Relaxed structures: amorphous Hf42Ti35La18Si5 oxide

A learned potential made each cell by melting and quenching, and DFT then relaxed it at 0 K.

A cell of the glass, with its volume free (Hf14La6O65Si2Ti12), relaxed in r2SCAN+rVV10:
99
Lattice="10.7626 0 0 0 10.7626 0 0 0 10.7626" pbc="T T T"
O 3.357 8.667 0.144
La 1.073 9.622 0.3
O 6.89 5.111 0.409
Hf 1.489 3.35 0.461
Ti 5.774 0.481 0.72
O 1.578 5.427 0.882
O 3.523 3.948 1.029
Hf 9.194 1.318 1.158
Ti 6.275 3.464 1.212
O 7.956 7.792 1.348
O 9.457 5.437 1.43
O 7.494 0.358 1.536
O 10.491 3.014 1.568
O 8.031 3.178 1.625
Ti 0.226 6.502 1.73
Ti 3.282 5.743 1.804
O 4.771 6.979 1.823
O 5.173 9.888 1.82
Ti 3.808 8.768 1.923
O 5.272 2.04 2.24
O 2.255 2.172 2.284
Hf 6.72 6.474 2.274
O 2.272 7.262 2.298
O 0.016 8.277 2.322
O 2.22 9.94 2.413
O 10.361 0.331 2.533
O 5.471 4.501 2.58
Ti 3.806 3.067 2.67
La 8.674 9.264 3.033
Hf 9.467 4.099 3.186
O 2.936 4.824 3.309
O 0.139 5.675 3.406
Hf 1.265 0.854 3.497
O 7.706 5.133 3.484
O 7.101 7.636 3.862
Hf 1.475 8.349 3.911
O 3.759 8.635 4.054
O 8.062 2.651 4.16
O 0.11 2.379 4.347
Hf 6.375 3.799 4.455
O 4.319 3.223 4.621
O 5.13 5.79 4.767
O 10.355 7.956 4.833
O 4.935 0.124 4.908
O 1.178 10.095 4.864
O 8.547 10.621 4.932
O 2.596 1.332 5.154
O 9.633 4.534 5.223
O 2.048 6.853 5.226
Hf 3.268 5.21 5.32
Si 4.527 9.35 5.301
Ti 8.049 1.395 5.658
Ti 4.331 1.616 5.724
O 1.424 4.44 5.715
Hf 0.085 6.19 5.707
Hf 6.545 6.79 5.726
O 6.269 2.12 5.916
O 5.878 8.71 5.933
Ti 0.243 3.09 6.014
O 6.908 4.658 6.141
O 8.482 6.526 6.501
O 3.478 9.419 6.575
O 9.185 2.623 6.713
La 9.096 8.959 6.75
Hf 1.879 10.75 6.725
Ti 8.622 4.605 6.953
O 3.773 4.441 7.112
O 1.069 1.9 7.201
O 0.103 10.175 7.314
O 7.947 0.533 7.385
O 0.17 7.309 7.442
O 10.392 4.843 7.498
O 4.048 1.37 7.563
O 5.671 6.778 7.587
La 6.405 1.85 8.447
La 10.047 1.114 8.646
O 7.653 4.127 8.599
Si 3.357 4.682 8.66
O 2.308 5.917 8.809
O 2.353 10.413 8.768
La 4.639 8.849 8.886
Hf 0.337 6.153 9.027
O 8.751 8.995 9.035
Hf 6.455 5.79 9.115
Ti 2.874 1.35 9.351
O 2.685 3.347 9.35
O 4.708 4.992 9.511
O 8.76 6.126 9.488
O 6.023 10.554 9.804
O 6.547 7.614 9.921
O 0.041 4.246 9.959
O 8.733 2.277 10.12
Ti 8.431 7.817 10.245
O 1.244 1.519 10.346
O 6.039 2.331 10.623
Hf 8.891 4.248 10.596
O 10.705 7.44 10.596
O 3.879 0.931 10.676
O 9.864 10.682 10.707

A cell of the glass, with its volume free (Hf15La6O67Si2Ti12), relaxed in r2SCAN+rVV10:
102
Lattice="10.9266 0 0 0 10.9266 0 0 0 10.9266" pbc="T T T"
O 9.524 4.961 0.001
O 1.205 5.153 0.151
Hf 6.756 10.797 0.262
O 2.258 7.709 0.464
Hf 2.31 3.528 0.819
O 7.526 6.369 0.934
O 1.896 10.459 0.952
O 10.001 0.571 1.09
O 10.535 7.303 1.307
O 5.253 10.14 1.384
O 3.965 2.752 1.52
O 8.166 9.614 1.478
Hf 3.589 8.927 1.595
La 5.214 4.976 1.686
O 4.8 7.405 1.821
Hf 9.289 5.823 1.885
Hf 1.445 6.488 1.868
O 7.316 1.049 2.018
O 0.86 2.642 2.031
O 2.936 5.115 2.005
Hf 0.796 0.586 2.297
Ti 8.774 0.207 2.475
La 6.787 8.058 2.729
O 0.165 5.152 2.752
O 8.672 4.095 2.907
La 4.797 1.182 2.955
O 2.183 7.954 3.103
O 10.82 9.783 3.132
O 6.004 3.263 3.237
O 9.977 1.381 3.502
O 3.988 9.662 3.492
O 2.256 0.76 3.613
Hf 10.47 3.411 3.6
O 8.953 6.844 3.664
O 6.405 5.754 3.828
Ti 7.148 4.118 4.21
O 8.724 10.353 4.441
Si 10.23 9.607 4.634
Ti 3.005 8.666 4.696
O 6.468 8.893 4.828
O 6.379 1.038 4.892
O 8.602 2.909 5.147
O 0.522 2.332 5.222
O 3.98 7.235 5.242
O 3.917 1.996 5.276
O 10.505 4.618 5.263
Ti 9.707 6.297 5.329
O 10.068 8.28 5.537
Hf 2.164 0.876 5.581
O 0.165 10.671 5.608
Hf 9.544 1.217 5.677
Ti 6.819 10.379 5.816
O 8.141 5.597 5.986
O 3.121 10.138 6.009
O 6.402 3.639 6.078
O 2.022 4.736 6.109
O 1.653 8.017 6.067
Ti 5.397 2.026 6.229
La 6.11 6.875 6.292
Ti 0.782 3.616 6.661
Hf 2.76 6.453 6.747
O 8.218 0.172 6.856
O 5.468 0.324 6.996
O 10.608 6.302 7.02
O 2.072 2.208 7.143
Hf 8.281 3.801 7.1
O 9.866 2.448 7.315
O 6.572 9.019 7.307
O 4.397 5.425 7.351
Hf 0.172 8.138 7.585
O 3.877 8.024 7.93
O 9.612 9.329 8.103
Hf 4.544 9.908 8.225
O 4.886 2.642 8.29
O 6.63 5.986 8.542
Ti 7.878 9.686 8.548
O 7.468 2.623 8.586
O 0.862 3.716 8.576
O 9.142 4.816 8.572
O 1.726 6.583 8.559
O 3.215 0.518 8.699
Ti 2.84 2.512 8.852
Ti 4.902 5.22 9.089
O 1.399 9.041 9.093
Hf 0.107 5.394 9.442
O 10.116 7.18 9.412
Si 6.088 2.685 9.456
O 6.05 10.113 9.459
O 0.259 0.23 9.594
Ti 2.887 7.751 9.642
La 9.784 1.965 9.745
O 3.366 3.984 9.824
O 7.905 8.299 9.802
O 8.42 0.052 9.885
Hf 8.147 6.27 9.853
Ti 1.978 10.755 9.958
O 4.273 6.485 10.126
O 6.028 4.138 10.241
O 3.632 9.414 10.172
O 1.983 1.906 10.378
O 6.01 1.611 10.62
La 10.107 9.182 10.802

A cell of the glass, with its volume free (Hf14La6O63SiTi12), relaxed in r2SCAN+rVV10:
96
Lattice="10.6108 0 0 0 10.6108 0 0 0 10.6108" pbc="T T T"
O 4.486 5.395 0.083
O 6.682 7.456 0.16
O 3.314 0.495 0.257
O 1.962 4.609 0.435
O 0.164 2.284 0.465
O 9.672 7.669 0.61
Ti 3.413 9.454 1.018
O 0.136 10.349 1.049
Hf 9.135 1.118 1.069
O 4.24 7.758 1.082
Ti 5.625 6.234 1.213
Ti 0.484 8.448 1.275
O 7.931 10.043 1.342
O 6.797 4.902 1.358
Ti 6.571 8.996 1.41
O 7.737 2.533 1.637
O 1.586 6.96 1.713
Hf 1.347 3.303 1.889
O 5.122 10.046 1.901
O 3.472 3.473 2.135
O 10.169 4.038 2.297
O 2.274 9.512 2.371
La 4.376 1.426 2.907
Ti 7.369 3.856 2.874
O 4.835 6.001 2.94
O 6.956 7.798 2.863
O 1.814 1.603 2.976
O 9.525 1.021 3.091
O 10.428 8.702 3.114
Hf 0.709 0 3.433
O 5.683 3.485 3.474
O 8.271 5.591 3.542
Ti 3.845 4.445 3.619
O 1.736 4.42 3.806
La 2.266 7.528 3.968
Hf 9.982 4.603 4.126
Hf 8.775 7.721 4.06
O 6.573 0.964 4.165
O 8.293 3.095 4.44
Ti 8.384 0.876 4.543
O 10.574 6.516 4.534
O 4.935 8.651 4.539
O 7.911 9.612 4.619
Hf 5.703 6.768 4.699
O 2.009 9.769 4.773
O 3.674 3.143 4.92
O 3.768 5.884 5.073
Ti 6.011 9.936 5.187
O 10.24 0.198 5.301
O 0.029 3.014 5.289
O 4.553 0.552 5.405
Ti 1.84 3.38 5.584
O 6.243 4.978 5.641
O 7.595 7.114 5.597
O 9.936 8.369 6.097
La 5.743 2.716 6.17
O 9.365 5.029 6.334
Hf 2.835 0.033 6.368
O 8.04 1.348 6.424
O 2.084 1.791 6.442
O 2.067 7.377 6.449
Ti 9.146 2.95 6.612
O 1.549 4.818 6.644
Hf 0.258 6.611 6.64
Si 10.378 9.846 6.632
O 5.17 7.193 6.703
Ti 7.537 5.53 6.767
O 6.251 9.649 6.994
Hf 3.494 6.131 7.243
O 1.231 9.828 7.343
O 7.583 3.74 7.479
O 4.354 4.276 7.818
O 9.578 10.433 7.9
O 10.084 2.569 7.989
O 3.546 0.116 8.261
Hf 7.645 0.084 8.316
O 6.036 1.505 8.274
O 7.023 6.309 8.361
Hf 5.867 8.077 8.412
O 10.18 6.68 8.492
O 7.858 8.716 8.821
O 2.31 5.636 8.907
O 4.044 7.413 8.94
O 2.114 2.6 9.161
La 1.19 0.532 9.439
Ti 4.738 0.755 9.445
La 0.249 4.292 9.358
Hf 3.515 3.841 9.612
Hf 8.593 6.976 9.709
O 5.762 9.881 9.764
O 8.246 1.253 9.861
La 7.081 3.398 9.941
O 8.758 4.998 10.033
O 4.864 2.512 10.323
O 1.967 8.662 10.476
Hf 2.78 6.698 10.593

A cell of the glass, with its volume free (Hf14La6O65Si2Ti12), relaxed in r2SCAN+rVV10:
99
Lattice="10.9033 0 0 0 10.9033 0 0 0 10.9033" pbc="T T T"
O 5.59 2.164 0.339
O 4.383 10.389 0.282
O 9.678 4.706 0.602
O 0.963 9.43 0.668
O 4.039 5.01 0.801
O 6.821 4.955 0.954
O 1.608 4.172 1.138
Hf 5.414 6.526 1.16
O 8.828 7.222 1.241
Ti 2.216 8.003 1.227
O 6.248 8.455 1.195
O 0.898 6.832 1.302
O 9.389 10.162 1.317
O 3.053 1.824 1.478
Ti 8.398 5.439 1.641
Si 0.021 10.13 1.835
O 6.834 10.803 1.807
O 3.898 7.68 1.923
Ti 7.896 9.128 1.907
La 10.801 3.021 2.112
Hf 4.761 9.651 2.167
O 0.538 0.676 2.289
Hf 6.169 1.844 2.265
O 8.14 2.458 2.285
Hf 3.176 3.724 2.296
O 2.748 9.802 2.402
O 4.599 0.657 3.037
O 5.187 3.615 2.983
O 0.076 8.998 2.975
O 6.186 6.335 3.129
O 9.037 4.837 3.219
Hf 2.456 0.809 3.42
O 1.837 2.772 3.496
O 8.049 8.809 3.55
O 3.298 5.255 3.69
Ti 5.264 5.144 4.149
O 5.349 9.431 4.197
O 6.665 1.732 4.346
Hf 8.254 3.152 4.347
O 1.849 7.602 4.251
Si 0.921 8.966 4.357
O 10.192 2.693 4.617
O 1.592 10.374 4.715
O 7.066 4.762 4.898
La 8.726 6.977 4.854
Hf 5.222 0.425 5.052
Ti 2.606 6.225 5.148
O 3.572 1.475 5.208
O 4.372 6.781 5.329
O 10.677 8.538 5.424
O 9.805 5.056 5.733
O 4.828 4.298 5.838
O 1.705 4.678 5.852
Ti 0.014 3.812 5.967
Hf 5.33 8.405 5.97
O 7.926 2.864 6.359
O 7.088 7.606 6.37
O 3.928 9.951 6.353
Ti 6.517 4.098 6.63
O 6.46 10.707 6.559
O 1.987 7.246 6.996
O 1.719 1.477 7.223
La 3.337 3.112 7.19
O 9.488 7.191 7.204
Hf 0.26 8.224 7.351
Hf 7.324 1.239 7.613
Ti 2.801 10.733 7.58
O 9.247 0.925 7.686
O 0.683 10.167 7.743
O 5.772 2.759 7.755
O 10.626 3.37 7.812
O 6.804 5.359 7.849
O 4.778 7.908 7.876
Ti 7.937 6.962 8.159
Hf 0.086 1.349 8.446
O 4.085 0.714 8.493
O 3.366 5.462 8.532
Ti 3.209 7.308 8.498
O 2.682 9.216 8.816
O 7.814 8.364 9.162
O 6.984 0.372 9.378
O 8.103 3.16 9.421
Ti 9.727 4.002 9.438
O 8.93 5.846 9.41
O 0.105 8.095 9.405
La 5.745 9.272 9.615
O 3.301 3.202 9.734
O 0.537 5.278 9.724
O 1.829 0.646 9.787
La 5.851 4.233 9.824
Ti 0.932 9.905 9.751
O 10.303 10.807 9.87
O 5.619 6.705 10.138
O 10.485 2.491 10.257
Hf 2.435 4.991 10.355
O 2.71 7.186 10.421
Hf 3.697 1.311 10.535
Hf 10.349 6.704 10.688
La 8.468 1.134 10.839

A cell of the glass, with its volume free (Hf14La6O65Si2Ti12), relaxed in r2SCAN+rVV10:
99
Lattice="10.7725 0 0 0 10.7725 0 0 0 10.7725" pbc="T T T"
Ti 8.672 5.18 0.2
O 8.02 6.927 0.156
Hf 8.398 8.957 0.153
O 0.029 7.996 0.736
O 9.556 10.568 0.721
O 2.643 7.027 0.924
La 8.166 1.599 1.041
O 6.713 4.884 1.049
O 5.085 2.56 1.111
O 9.355 3.654 1.084
O 1.945 10.439 1.228
La 4.317 9.432 1.307
O 6.957 10.134 1.261
O 5.553 7.439 1.487
O 3.326 4.644 1.564
O 1.24 3.092 1.659
O 9.188 5.836 2.222
Si 2.549 5.944 2.153
O 8.497 8.372 2.199
Ti 5.765 3.754 2.317
Hf 7.149 6.642 2.267
O 0.925 5.81 2.421
Hf 10.359 7.595 2.75
Hf 10.491 4.051 2.757
O 7.08 2.728 2.906
Ti 2.657 3.019 2.884
O 9.943 1.876 3.023
O 2.852 8.614 3.018
O 2.988 1.302 3.065
Ti 7.228 9.663 3.065
O 10.724 9.703 3.108
Hf 1.948 10.359 3.304
O 5.494 10.025 3.524
O 4.384 3.63 3.626
O 6.248 5.363 3.599
O 3.255 6.097 3.664
O 6.883 7.965 3.918
O 8.214 0.048 4.067
Ti 10.086 0.495 4.174
O 1.435 3.572 4.183
O 0.838 7.573 4.411
O 9.673 4.141 4.58
O 9.186 7.232 4.698
O 1.006 0.244 4.947
Hf 2.894 7.756 4.861
La 7.973 2.668 5.014
Hf 4.698 5.121 4.977
O 3.243 9.767 5.163
O 4.852 7.427 5.428
Hf 5.257 9.68 5.555
O 5.874 0.87 5.736
O 9.975 1.741 5.659
Hf 7.322 7.097 5.662
Hf 0.347 3.408 6.011
Ti 10.556 7.475 5.951
O 4.639 3.315 6.083
O 6.501 5.275 6.125
O 0.193 5.626 6.397
O 3.2 5.312 6.503
O 7.031 8.919 6.475
O 10.213 9.197 6.564
Si 5.488 2.069 6.714
O 1.939 2.189 6.673
O 1.875 7.781 6.653
O 6.85 2.854 7.179
O 8.734 6.789 7.239
La 1.825 10.544 7.156
O 9.518 3.659 7.429
O 4.423 9.75 7.431
O 8.405 0.697 7.638
Ti 1.824 6.121 7.575
Hf 3.171 3.414 7.657
Hf 8.596 9.548 7.75
O 4.481 1.656 7.898
O 1.273 4.219 7.972
Ti 6.484 4.949 8.035
Ti 9.748 5.464 8.133
Ti 8.343 2.301 8.512
O 6.016 6.529 8.482
O 0.276 6.887 8.48
O 5.071 4.103 8.886
Ti 5.274 9.552 9.016
O 8.039 4.71 9.128
O 1.045 0.682 9.24
O 2.563 6.109 9.251
O 7.137 9.36 9.29
O 9.701 9.195 9.363
O 3.019 2.861 9.617
O 1.728 8.775 9.57
O 6.928 2.075 9.733
O 9.498 2.036 9.798
Hf 4.901 2.141 9.966
O 10.282 5.28 10.044
O 4.483 8.339 9.965
O 4.762 0.142 10.147
La 0.789 3.023 10.151
Ti 1.232 7.237 10.201
La 4.67 6.062 10.477
Hf 0.563 10.137 10.611

A cell of the glass, with its volume free (Hf15La6O65SiTi12), relaxed in r2SCAN+rVV10:
99
Lattice="10.7769 0 0 0 10.7769 0 0 0 10.7769" pbc="T T T"
O 0.605 3.369 0.17
O 10.757 6.001 0.31
Ti 10.449 1.768 0.53
Hf 5.056 2.365 0.503
Ti 8.442 8.949 0.681
O 6.602 9.312 0.818
O 5.272 4.465 0.874
O 0.95 0.541 1.058
O 2.65 5.816 1.064
O 3.531 1.041 1.235
O 6.938 2.309 1.273
Ti 2.693 10.025 1.311
O 1.574 8.485 1.618
Hf 0.826 4.954 1.717
O 7.473 5.399 1.831
O 9.284 7.825 1.803
O 4.2 8.812 1.832
O 8.664 10.524 1.935
O 9.543 2.354 2.003
Ti 7.731 1.336 2.531
Hf 2.974 7.186 2.611
Ti 5.903 9.392 2.579
O 4.498 2.872 2.761
Hf 5.882 4.504 2.815
O 6.179 0.412 3.014
Hf 2.628 1.687 2.99
O 1.338 3.331 2.953
O 6.765 7.819 3.036
O 10.033 5.008 3.116
O 4.63 6.085 3.084
La 10.645 9.678 3.138
O 2.502 10.403 3.201
O 1.417 6.178 3.346
Hf 8.532 6.528 3.259
Ti 10.389 2.48 3.675
O 0.671 1.119 3.847
O 6.906 2.936 3.813
O 8.823 1.458 4.245
O 6.849 5.708 4.295
O 9.142 8.188 4.34
Ti 5.375 7.296 4.459
O 5.38 9.162 4.456
Ti 5.337 2.218 4.565
O 3.406 7.657 4.606
O 3.629 1.459 4.694
Hf 0.566 5.176 4.917
O 10.555 3.304 5.382
O 9.158 5.871 5.417
O 0.433 9.276 5.407
O 4.975 3.701 5.468
La 3.445 10.029 5.52
O 6.369 1.108 5.847
O 2.323 4.576 5.753
Ti 8.037 1.881 5.942
Hf 9.839 7.8 6.146
O 0.734 6.69 6.151
O 5.5 6.705 6.188
Hf 7.276 5.578 6.269
O 1.69 0.724 6.41
O 7.711 3.617 6.593
O 9.492 0.89 6.658
Ti 3.535 3.522 6.878
Hf 0.369 2.181 7.016
La 2.99 6.719 6.984
Ti 0.711 10.058 7.073
O 7.981 7.432 7.176
O 4.263 1.918 7.493
O 1.951 8.93 7.611
O 4.672 9.861 7.577
O 9.895 9.192 7.679
O 1.926 3.03 7.877
Hf 5.819 0.651 7.98
O 7.673 1.626 8.018
O 4.097 4.807 7.971
O 9.945 3.4 8.132
O 7.514 5.403 8.393
O 9.986 6.516 8.532
O 0.379 0.65 8.57
Si 8.399 6.819 8.647
Hf 9.003 0.032 8.704
Ti 8.007 3.386 8.706
O 7.169 10.006 8.753
O 1.744 5.522 9.098
La 2.701 1.233 9.302
O 3.316 7.313 9.293
Hf 10.752 4.729 9.458
O 6.44 3.404 9.654
La 5.16 8.715 9.734
O 5.115 0.876 9.861
La 1.113 7.903 9.949
Hf 3.672 5.31 10.035
O 5.434 6.358 10.035
O 9.14 1.496 10.138
O 7.89 7.31 10.097
O 8.783 4.337 10.176
O 3.52 3.242 10.276
O 9.657 9.523 10.277
O 2.827 9.761 10.302
Hf 6.952 5.223 10.665
